Relaxed point defects in Bi2Te2Se (R-3m)

Each is one defect in a periodic cell, named by the atoms that it adds and removes. Nearby atoms may have rearranged, and its site needn't be the most stable one. Unless it was free, the lattice is the bulk crystal's, which may come from another functional.

One interstitial F atom (Bi38FSe19Te38, charge -1), relaxed in r2SCAN+rVV10:
96
Lattice="-4.3026 9.9364 -10.3111 -15.0591 3.7261 0 -4.3026 12.4205 10.3111" pbc="T T T"
Se -4.33 9.932 -10.288
Bi -17.212 12.437 -8.467
Bi -12.937 12.442 -8.468
Bi -8.611 12.405 -8.424
Te -4.294 7.479 -6.704
Te -6.485 11.148 -6.665
Te -15.065 11.186 -6.714
Te -10.791 11.188 -6.703
Te -17.195 14.916 -6.723
Te -12.918 14.925 -6.724
Te -8.539 14.883 -6.686
Te -6.444 6.218 -3.591
Te -17.229 9.959 -3.593
Te -4.275 9.959 -3.574
Te -15.071 13.696 -3.595
Te -10.75 13.7 -3.59
Te -6.425 13.686 -3.58
Te -12.899 17.399 -3.557
Te -8.607 17.399 -3.57
Te -10.753 6.269 -3.504
Te -12.861 9.924 -3.509
Te -8.635 9.93 -3.514
Te -17.233 17.401 -3.543
Bi -12.924 4.983 -1.826
Bi -8.568 4.973 -1.825
Bi -4.288 4.984 -1.839
Bi -15.06 8.693 -1.823
Bi -6.427 8.689 -1.818
Bi -17.18 12.432 -1.838
Bi -12.889 12.46 -1.83
Bi -8.603 12.456 -1.82
Bi -19.37 16.148 -1.811
Bi -15.062 16.159 -1.824
Bi -10.742 16.162 -1.814
Bi -6.437 16.162 -1.83
Bi -17.208 19.891 -1.81
Bi -12.899 19.885 -1.807
Bi -8.589 19.884 -1.823
Bi -10.729 8.719 -1.673
Se -6.438 3.714 0.024
Se -2.171 3.718 0.017
Se -10.764 3.779 0.03
Se -13.118 7.339 -0.036
Se -8.39 7.328 -0.031
Se -4.281 7.448 0.009
Se -15.01 11.159 0.027
Se -6.479 11.169 0.034
Se -10.759 11.429 -0.038
Se -17.204 14.908 0.018
Se -12.915 14.929 0.023
Se -8.597 14.936 0.026
Se -19.367 18.642 0.022
Se -15.064 18.641 0.025
Se -10.762 18.637 0.023
Se -21.517 22.365 0.017
Se -17.221 22.374 0.023
Se -12.915 22.357 0.022
F -10.749 8.697 0.867
Bi -17.19 9.926 1.844
Bi -4.33 9.926 1.836
Bi -15.065 13.633 1.843
Bi -6.481 13.639 1.844
Bi -15.093 6.194 1.862
Bi -6.419 6.179 1.858
Bi -10.765 6.343 1.908
Bi -12.801 9.859 1.903
Bi -8.733 9.858 1.889
Bi -10.771 13.7 1.862
Bi -17.227 17.376 1.855
Bi -12.926 17.393 1.869
Bi -8.625 17.406 1.87
Bi -19.388 21.111 1.856
Bi -15.085 21.122 1.862
Bi -10.781 21.114 1.879
Te -15.033 8.705 3.594
Te -6.471 8.695 3.576
Te -17.214 12.409 3.586
Te -12.904 12.393 3.581
Te -8.615 12.395 3.579
Te -19.374 16.135 3.594
Te -15.067 16.133 3.6
Te -6.468 16.141 3.598
Te -10.761 16.201 3.635
Te -17.224 19.869 3.599
Te -12.939 19.876 3.617
Te -10.74 8.703 3.868
Te -6.458 11.183 6.748
Te -17.214 14.889 6.725
Te -12.908 14.885 6.726
Te -8.613 14.906 6.738
Te -19.387 18.631 6.718
Te -15.05 11.206 6.751
Te -10.754 11.192 6.756
Bi -15.051 13.7 8.491
Bi -10.754 13.677 8.495
Bi -6.451 13.673 8.488

One interstitial C atom (Bi20CSe10Te20, charge +2), loosely relaxed in r2SCAN+rVV10:
51
Lattice="10.7565 -3.7261 0 -4.3026 2.4841 -10.3111 0 14.9046 0" pbc="T T T"
Se 4.218 2.409 -10.289
Se -4.302 2.502 -10.307
Se 0.009 2.485 -10.28
Se 6.433 6.196 -10.303
Se -2.151 6.302 -10.261
Se 2.26 13.644 -10.249
Bi 2.214 1.272 -8.53
Bi -2.171 8.572 -8.476
Bi 2.155 8.678 -8.48
Bi 6.411 8.69 -8.55
Bi 0.037 12.366 -8.518
Bi 4.278 12.431 -8.479
Bi -2.166 16.212 -8.515
Bi 6.45 1.205 -8.411
Bi 0.026 4.956 -8.436
Bi 4.298 5.001 -8.418
Te 4.274 -0.015 -6.689
Te -2.16 3.725 -6.683
Te 2.136 3.689 -6.685
Te 6.438 3.726 -6.677
Te -0.014 7.465 -6.69
Te 4.29 7.475 -6.694
Te 2.147 11.183 -6.722
Te 6.618 11.062 -6.622
Te -2.169 11.426 -6.64
Te -0.244 14.775 -6.6
C -2.181 13.675 -5.941
Te 6.466 6.179 -3.665
Te 8.665 9.894 -3.662
Te 6.464 -1.214 -3.633
Te 0.002 2.513 -3.607
Te 4.3 2.49 -3.631
Te 8.618 2.492 -3.631
Te 2.16 6.212 -3.64
Te 0.024 9.947 -3.637
Te 4.293 9.94 -3.646
Te 2.225 13.668 -3.597
Bi 8.583 -2.429 -1.871
Bi 2.139 1.241 -1.87
Bi 6.44 1.282 -1.866
Bi 0.019 5.025 -1.883
Bi 4.312 4.96 -1.876
Bi 8.607 4.973 -1.862
Bi 6.372 8.607 -1.898
Bi 2.139 8.698 -1.884
Bi 4.331 12.42 -1.867
Bi 0.107 12.362 -1.806
Se 6.457 3.723 -0.001
Se 4.337 7.481 -0.044
Se 8.598 7.473 -0.032
Se 2.138 11.208 -0.047

One interstitial C atom (Bi20CSe10Te20, charge +4), relaxed in r2SCAN+rVV10:
51
Lattice="10.7565 -3.7261 0 -4.3026 2.4841 -10.3111 0 14.9046 0" pbc="T T T"
Se 4.253 2.394 -10.303
Se -0.003 2.452 -10.263
Se 2.151 6.198 -10.294
Se 6.451 6.236 -10.258
Se 4.341 9.956 -10.309
Se -4.291 17.368 -10.31
Se -2.148 6.278 -10.249
Se 2.189 13.636 -10.226
Bi 2.301 1.379 -8.589
Bi -2.15 8.462 -8.555
Bi 6.359 8.686 -8.561
Bi 4.149 12.523 -8.648
Bi -2.182 16.245 -8.564
Bi 2.149 8.646 -8.453
Bi 0.047 12.294 -8.487
Bi 6.476 1.168 -8.39
Bi 0.05 4.941 -8.402
Bi 4.33 5.029 -8.396
Te 4.27 -0.029 -6.711
Te -2.142 3.704 -6.673
Te 2.171 3.697 -6.667
Te 6.473 3.713 -6.695
Te -0.02 7.449 -6.68
Te 4.293 7.473 -6.67
Te 2.155 11.164 -6.723
Te 6.724 11.016 -6.519
Te -2.194 11.527 -6.501
Te -0.35 14.713 -6.538
C -2.195 13.676 -5.897
Te 6.469 6.158 -3.659
Te 4.274 9.945 -3.654
Te 8.626 9.934 -3.681
Te 6.462 -1.166 -3.64
Te 4.302 2.49 -3.64
Te 8.604 2.501 -3.619
Te 0.035 2.559 -3.596
Te 2.187 6.213 -3.641
Te 0.024 9.883 -3.645
Te 2.197 13.674 -3.641
Bi 8.59 -2.334 -1.932
Bi 2.144 1.216 -1.889
Bi 6.434 1.32 -1.863
Bi 4.335 4.939 -1.881
Bi 0.039 5.081 -1.9
Bi 6.321 8.589 -1.939
Bi 2.14 8.696 -1.883
Bi 4.287 12.459 -1.913
Bi 8.603 4.968 -1.839
Bi 0.128 12.283 -1.826
Se 2.102 11.222 -0.075
Se 4.368 7.501 -0.038

One interstitial C atom (Bi20CSe10Te20), relaxed in r2SCAN+rVV10:
51
Lattice="10.7565 -3.7261 0 -4.3026 2.4841 -10.3111 0 14.9046 0" pbc="T T T"
Se 4.211 2.418 -10.25
Se 2.173 6.201 -10.278
Se -0.061 9.88 -10.286
Se 6.473 6.222 -10.232
Se -2.191 6.269 -10.219
Bi 0.131 12.389 -8.862
Bi 2.212 1.279 -8.622
Bi 4.227 12.456 -8.57
Bi -2.237 16.227 -8.572
Bi 0.02 4.951 -8.454
Bi 6.446 1.251 -8.44
Bi 2.217 8.673 -8.411
Bi 4.332 5.104 -8.335
Bi -2.15 8.701 -8.287
Bi 6.919 8.9 -8.297
C -1.658 12.681 -7.438
Te 4.227 0.007 -6.751
Te 2.016 11.236 -6.787
Te 2.113 3.643 -6.729
Te -2.154 3.709 -6.711
Te 0.023 7.395 -6.664
Te 6.327 11.362 -6.734
Te -0.587 14.452 -6.684
Te 6.416 3.708 -6.61
Te 4.263 7.517 -6.617
Te -2.245 11.043 -6.144
Te 6.471 -1.131 -3.702
Te 0.094 2.622 -3.656
Te 4.292 9.934 -3.663
Te 8.535 9.93 -3.667
Te 2.116 13.754 -3.678
Te 4.324 2.525 -3.601
Te 8.641 2.52 -3.554
Te 2.171 6.203 -3.571
Te 0.032 9.893 -3.614
Te 6.431 6.141 -3.539
Bi 8.623 -2.427 -1.974
Bi 4.309 12.489 -1.987
Bi 2.113 1.311 -1.884
Bi 6.449 1.283 -1.853
Bi 2.17 8.723 -1.861
Bi 6.473 8.668 -1.868
Bi -0.023 12.435 -1.935
Bi 4.279 4.938 -1.772
Bi 8.64 4.993 -1.752
Bi 0.047 5.076 -1.771
Se 6.615 11.344 -0.252
Se 2.131 11.322 -0.202
Se 10.7 -3.66 -0.053
Se 4.286 -0.009 -0.021
Se 8.609 7.491 -0.012

One interstitial C atom (Bi20CSe10Te20, charge +1, atomic moments summing to 0.7 μB), loosely relaxed in r2SCAN+rVV10:
51
Lattice="10.7565 -3.7261 0 -4.3026 2.4841 -10.3111 0 14.9046 0" pbc="T T T"
Se 0.005 2.511 -10.3
Se -2.157 6.309 -10.265
Bi 6.42 8.696 -8.552
Bi -2.183 8.553 -8.496
Bi 2.161 8.691 -8.5
Bi 0.038 12.407 -8.519
Bi -2.155 16.183 -8.481
Bi 2.094 1.189 -8.407
Bi 6.419 1.195 -8.439
Bi 0.021 4.944 -8.449
Bi 4.283 4.981 -8.448
Bi 4.341 12.393 -8.422
Te 4.27 -0.024 -6.682
Te -2.169 3.732 -6.692
Te 2.132 3.695 -6.688
Te 6.425 3.718 -6.694
Te -0.009 7.47 -6.711
Te 4.289 7.458 -6.719
Te 2.159 11.19 -6.733
Te 6.627 11.043 -6.6
Te -2.158 11.435 -6.636
Te -0.218 14.769 -6.589
C -2.187 13.621 -5.841
Te 8.616 2.509 -3.65
Te 6.466 6.199 -3.657
Te 6.479 -1.211 -3.628
Te 0.015 2.516 -3.636
Te 4.31 2.493 -3.638
Te 2.155 6.225 -3.64
Te 8.644 9.887 -3.638
Te 0.038 9.958 -3.647
Te 4.299 9.951 -3.638
Te 2.217 13.669 -3.608
Bi 2.144 1.218 -1.887
Bi 6.446 1.279 -1.864
Bi -0.031 4.988 -1.88
Bi 4.295 4.975 -1.893
Bi 8.61 4.983 -1.869
Bi 6.358 8.623 -1.866
Bi 2.132 8.687 -1.886
Bi 8.588 -2.379 -1.817
Bi 0.126 12.378 -1.83
Bi 4.382 12.407 -1.827
Se 8.581 -0.051 -0.04
Se 0.016 0.023 -0.001
Se 6.46 3.734 -0.021
Se 10.747 3.728 -0.004
Se 4.322 7.475 -0.039
Se 8.601 7.47 -0.042
Se 2.148 11.216 -0.042
Se 6.528 11.207 -0.004

One interstitial C atom (Bi20CSe10Te20, charge +3, atomic moments summing to 0.6 μB), relaxed in r2SCAN+rVV10:
51
Lattice="10.7565 -3.7261 0 -4.3026 2.4841 -10.3111 0 14.9046 0" pbc="T T T"
Se 4.228 2.389 -10.292
Se -4.297 2.484 -10.309
Se 0.007 2.468 -10.271
Se 2.154 6.202 -10.303
Se 6.441 6.213 -10.279
Se -2.147 6.299 -10.248
Se 2.245 13.633 -10.23
Bi 2.257 1.325 -8.559
Bi 6.383 8.689 -8.556
Bi 4.215 12.478 -8.559
Bi -2.162 8.522 -8.508
Bi 2.152 8.664 -8.467
Bi 0.042 12.337 -8.504
Bi -2.174 16.232 -8.543
Bi 6.465 1.187 -8.398
Bi 0.04 4.949 -8.418
Bi 4.313 5.014 -8.405
Te 4.274 -0.017 -6.695
Te -2.149 3.716 -6.678
Te 2.151 3.695 -6.674
Te 6.455 3.72 -6.683
Te -0.016 7.458 -6.686
Te 4.291 7.473 -6.683
Te 2.146 11.177 -6.723
Te 6.672 11.041 -6.582
Te -2.183 11.484 -6.582
Te -0.299 14.747 -6.573
C -2.191 13.681 -5.933
Te 6.468 6.164 -3.664
Te 4.285 9.941 -3.651
Te 8.64 9.906 -3.685
Te 6.465 -1.192 -3.634
Te 0.015 2.534 -3.598
Te 4.302 2.49 -3.634
Te 8.613 2.493 -3.624
Te 2.172 6.207 -3.637
Te 0.023 9.913 -3.643
Te 2.217 13.674 -3.617
Bi 8.587 -2.394 -1.903
Bi 2.141 1.234 -1.878
Bi 6.439 1.298 -1.862
Bi 4.325 4.951 -1.875
Bi 0.029 5.052 -1.884
Bi 6.348 8.593 -1.921
Bi 2.139 8.696 -1.883
Bi 4.308 12.439 -1.89
Bi 8.605 4.968 -1.849
Bi 0.114 12.324 -1.819
Se 2.113 11.218 -0.063
Se 4.356 7.492 -0.042
Se 8.617 7.477 -0.019

One interstitial Ni atom (Bi20NiSe10Te20, charge +2, atomic moments summing to 1.6 μB), loosely relaxed in r2SCAN+rVV10:
51
Lattice="10.7565 -3.7261 0 -4.3026 2.4841 -10.3111 0 14.9046 0" pbc="T T T"
Se 0.001 2.471 -10.308
Se 4.247 2.452 -10.274
Se -2.156 6.219 -10.308
Se 6.443 6.222 -10.304
Se 0 9.961 -10.301
Se 2.181 13.603 -10.269
Bi 4.217 12.48 -8.559
Bi 2.246 1.333 -8.541
Bi 0.024 4.964 -8.455
Bi -2.153 8.569 -8.536
Bi 2.15 8.69 -8.464
Bi 6.422 8.704 -8.478
Bi 0.028 12.417 -8.454
Bi -2.149 16.212 -8.53
Bi 6.474 1.212 -8.434
Bi 4.322 5.008 -8.438
Te 4.277 -0.003 -6.715
Te -2.149 3.724 -6.692
Te 2.156 3.724 -6.698
Te 6.45 3.72 -6.706
Te -0.017 7.448 -6.708
Te 4.281 7.461 -6.685
Te -2.172 11.118 -6.659
Te 2.149 11.178 -6.706
Te 6.486 11.187 -6.654
Te -0.088 14.893 -6.648
Ni -2.184 13.579 -6.032
Te 6.478 -1.216 -3.63
Te 0.021 2.505 -3.607
Te 4.305 2.491 -3.628
Te 8.611 2.492 -3.633
Te 2.161 6.215 -3.625
Te 6.454 6.186 -3.633
Te 0.02 9.928 -3.626
Te 4.306 9.929 -3.622
Te 2.195 13.666 -3.614
Te 8.624 9.931 -3.515
Bi 8.609 -2.384 -1.867
Bi 2.154 1.244 -1.854
Bi 6.446 1.293 -1.871
Bi 0.016 5.03 -1.889
Bi 4.308 4.954 -1.858
Bi 6.365 8.624 -1.855
Bi 2.138 8.699 -1.855
Bi 4.305 12.439 -1.883
Bi 8.602 4.976 -1.848
Bi 0.082 12.357 -1.818
Se 0.014 -0.006 -0.001
Se 6.45 3.726 -0.01
Se 8.632 7.442 -0.002
Se 2.154 11.183 -0.003

One interstitial Ni atom (Bi20NiSe10Te20, charge +4, atomic moments summing to 1.6 μB), loosely relaxed in r2SCAN+rVV10:
51
Lattice="10.7565 -3.7261 0 -4.3026 2.4841 -10.3111 0 14.9046 0" pbc="T T T"
Se 4.251 2.446 -10.266
Se -4.264 2.467 -10.284
Se -0.004 2.468 -10.3
Se -2.156 6.238 -10.295
Se -0.008 9.952 -10.294
Se 2.207 13.57 -10.233
Bi 4.185 12.441 -8.553
Bi 2.245 1.315 -8.511
Bi -2.161 8.518 -8.508
Bi 6.4 8.645 -8.526
Bi -2.171 16.188 -8.526
Bi 6.467 1.175 -8.391
Bi 0.014 4.927 -8.426
Bi 4.314 4.981 -8.401
Bi 2.13 8.65 -8.442
Bi 0.012 12.38 -8.432
Te 4.275 -0.033 -6.688
Te -2.152 3.7 -6.659
Te 2.152 3.714 -6.664
Te 6.448 3.706 -6.671
Te -0.025 7.424 -6.678
Te 4.292 7.455 -6.672
Te 2.146 11.147 -6.692
Te -2.196 11.137 -6.647
Te 6.559 11.085 -6.629
Te -0.058 14.88 -6.599
Ni -2.11 13.564 -5.974
Te 4.298 2.476 -3.654
Te 8.599 2.479 -3.662
Te 2.167 6.204 -3.661
Te 6.464 6.182 -3.663
Te 0.015 9.924 -3.65
Te 6.483 -1.237 -3.649
Te 0.015 2.477 -3.636
Te 4.305 9.921 -3.639
Te 2.19 13.649 -3.627
Te 8.612 9.926 -3.497
Bi 8.61 -2.366 -1.865
Bi 2.157 1.227 -1.868
Bi 6.44 1.286 -1.887
Bi 4.315 4.936 -1.884
Bi 0.017 5.02 -1.937
Bi 8.606 4.96 -1.874
Bi 6.346 8.597 -1.857
Bi 2.14 8.684 -1.885
Bi 4.312 12.433 -1.909
Bi 0.095 12.339 -1.809
Se 6.445 3.704 -0.014
Se 10.735 3.704 -0.007
Se 8.622 7.413 -0.004
Se 2.155 11.173 -0.002

One interstitial Ni atom (Bi20NiSe10Te20, charge +1, atomic moments summing to 0.9 μB), loosely relaxed in r2SCAN+rVV10:
51
Lattice="10.7565 -3.7261 0 -4.3026 2.4841 -10.3111 0 14.9046 0" pbc="T T T"
Se -0.002 2.464 -10.302
Se 2.191 13.593 -10.27
Se -4.284 17.37 -10.297
Bi 4.204 12.464 -8.551
Bi 6.46 1.224 -8.462
Bi 2.206 1.275 -8.539
Bi 0.004 4.957 -8.455
Bi 4.31 4.978 -8.468
Bi -2.147 8.636 -8.528
Bi 2.126 8.7 -8.475
Bi 6.403 8.674 -8.496
Bi -2.185 16.178 -8.457
Bi -0.058 12.455 -8.334
Te 4.284 -0.01 -6.723
Te -2.171 3.734 -6.682
Te 2.154 3.708 -6.72
Te 6.452 3.728 -6.724
Te -0.025 7.449 -6.712
Te 4.26 7.446 -6.71
Te 6.492 11.109 -6.65
Te 2.131 11.181 -6.689
Te -2.263 11.127 -6.629
Te 0.023 15.001 -6.603
Ni -2.046 13.636 -6.143
Te 6.48 -1.23 -3.614
Te 0.05 2.504 -3.617
Te 4.319 2.491 -3.617
Te 8.612 2.486 -3.624
Te 2.169 6.221 -3.623
Te 6.453 6.194 -3.622
Te 0.022 9.922 -3.624
Te 4.312 9.941 -3.62
Te 8.627 9.921 -3.597
Te 2.2 13.659 -3.608
Bi 8.624 -2.42 -1.88
Bi 6.448 1.277 -1.853
Bi 0.01 4.999 -1.875
Bi 8.6 4.973 -1.853
Bi 6.399 8.663 -1.868
Bi 4.3 12.439 -1.86
Bi 2.164 1.255 -1.838
Bi 4.302 4.978 -1.845
Bi 2.153 8.696 -1.845
Bi 0.061 12.371 -1.836
Se 8.608 -0.022 -0.007
Se 2.149 3.733 0
Se 6.447 3.729 -0.004
Se 8.615 7.444 -0.008
Se -0.001 7.455 -0.009
Se 4.304 7.483 -0.001
Se 2.141 11.19 -0.001

One interstitial Ni atom (Bi20NiSe10Te20, charge +3, atomic moments summing to 1 μB), relaxed in r2SCAN+rVV10:
51
Lattice="10.7565 -3.7261 0 -4.3026 2.4841 -10.3111 0 14.9046 0" pbc="T T T"
Se 4.242 2.443 -10.267
Se -4.278 2.484 -10.308
Se -0.001 2.468 -10.304
Se -2.155 6.237 -10.297
Se 6.438 6.234 -10.303
Se 2.179 13.601 -10.268
Bi 4.209 12.478 -8.551
Bi 2.244 1.331 -8.519
Bi -2.146 8.56 -8.514
Bi 2.154 8.679 -8.469
Bi 6.433 8.711 -8.452
Bi 0.033 12.394 -8.476
Bi -2.142 16.207 -8.514
Bi 6.475 1.2 -8.416
Bi 0.028 4.958 -8.439
Bi 4.328 5.004 -8.424
Te 4.276 -0.009 -6.696
Te -2.136 3.724 -6.671
Te 2.155 3.725 -6.676
Te 6.456 3.72 -6.687
Te -0.01 7.442 -6.691
Te 4.284 7.468 -6.672
Te 2.149 11.17 -6.708
Te -2.157 11.138 -6.643
Te 6.479 11.214 -6.623
Te -0.098 14.856 -6.644
Ni -2.226 13.59 -6.013
Te 6.457 6.188 -3.655
Te 6.48 -1.227 -3.647
Te 0.021 2.503 -3.614
Te 4.301 2.483 -3.645
Te 8.612 2.501 -3.641
Te 2.158 6.213 -3.649
Te 0.011 9.937 -3.642
Te 4.299 9.935 -3.639
Te 2.188 13.676 -3.62
Te 8.62 9.93 -3.523
Bi 8.612 -2.383 -1.876
Bi 2.154 1.248 -1.85
Bi 6.452 1.294 -1.893
Bi 0.021 5.039 -1.903
Bi 4.316 4.953 -1.887
Bi 8.606 4.987 -1.851
Bi 6.362 8.624 -1.875
Bi 2.139 8.701 -1.88
Bi 4.308 12.446 -1.897
Bi 0.088 12.36 -1.824
Se 6.45 3.716 -0.023
Se 8.622 7.44 -0.005
Se 4.3 7.471 -0.006
Se 2.144 11.186 -0.011

One interstitial Ni atom (Bi38NiSe19Te38), relaxed in r2SCAN+rVV10:
96
Lattice="-4.3026 9.9364 -10.3111 -15.0591 3.7261 0 -4.3026 12.4205 10.3111" pbc="T T T"
Bi -17.211 12.409 -8.492
Bi -12.901 12.424 -8.49
Bi -8.615 12.422 -8.487
Te -4.303 7.465 -6.736
Te -15.043 11.194 -6.737
Te -10.75 11.174 -6.738
Te -6.457 11.177 -6.745
Te -17.22 14.886 -6.739
Te -12.894 14.915 -6.741
Te -8.609 14.913 -6.74
Te -10.753 6.202 -3.609
Te -6.443 6.2 -3.608
Te -17.195 9.941 -3.611
Te -12.903 9.938 -3.613
Te -8.592 9.943 -3.594
Te -4.296 9.947 -3.589
Te -15.056 13.68 -3.616
Te -10.746 13.674 -3.603
Te -6.437 13.66 -3.589
Te -17.182 17.396 -3.59
Te -12.89 17.415 -3.624
Te -8.59 17.397 -3.607
Bi -12.893 4.968 -1.853
Bi -8.59 4.956 -1.87
Bi -4.281 4.955 -1.874
Bi -15.043 8.697 -1.858
Bi -10.75 8.693 -1.876
Bi -6.435 8.685 -1.856
Bi -17.177 12.424 -1.871
Bi -12.897 12.432 -1.868
Bi -15.013 16.157 -1.853
Bi -10.743 16.166 -1.865
Bi -6.43 16.163 -1.867
Bi -17.173 19.887 -1.85
Bi -8.595 12.436 -1.849
Bi -19.325 16.163 -1.843
Bi -12.893 19.879 -1.85
Bi -8.586 19.874 -1.847
Se -10.748 3.723 -0.017
Se -6.444 3.749 -0.016
Se -2.143 3.724 -0.016
Se -12.902 7.449 -0.017
Se -8.608 7.411 -0.042
Se -4.285 7.41 -0.042
Se -15.047 11.172 -0.018
Se -10.784 11.186 -0.044
Se -6.436 11.183 -0.036
Se -17.158 14.916 -0.031
Se -12.87 14.89 -0.008
Se -8.617 14.933 -0.034
Se -15.057 18.615 0.003
Se -10.755 18.63 -0.009
Se -19.32 18.654 -0.026
Se -21.5 22.35 -0.011
Se -17.197 22.366 -0.01
Se -12.911 22.36 -0.008
Bi -15.068 6.192 1.816
Bi -10.776 6.19 1.839
Bi -6.455 6.24 1.828
Bi -8.726 9.85 1.765
Bi -17.197 9.914 1.835
Bi -12.917 9.911 1.836
Bi -4.171 9.851 1.762
Bi -15.028 13.636 1.84
Bi -10.712 13.633 1.829
Bi -6.444 13.775 1.777
Bi -17.23 17.363 1.833
Bi -12.906 17.368 1.832
Bi -8.607 17.399 1.842
Bi -19.359 21.128 1.843
Bi -15.067 21.101 1.832
Bi -10.769 21.109 1.825
Ni -6.454 11.114 2.375
Te -10.81 8.648 3.627
Te -15.057 8.669 3.579
Te -6.446 8.764 3.589
Te -17.122 12.371 3.623
Te -12.864 12.408 3.573
Te -8.515 12.357 3.579
Te -19.421 16.094 3.571
Te -15.057 16.13 3.576
Te -10.74 16.123 3.575
Te -6.445 16.216 3.621
Te -17.211 19.855 3.579
Te -12.905 19.863 3.573
Te -15.034 11.178 6.712
Te -10.729 11.202 6.707
Te -6.443 11.176 6.725
Te -17.203 14.903 6.714
Te -12.902 14.889 6.695
Te -8.588 14.882 6.698
Te -19.357 18.625 6.712
Bi -15.037 13.667 8.456
Bi -10.739 13.678 8.46
Bi -6.439 13.664 8.462
Se -19.355 16.139 10.296
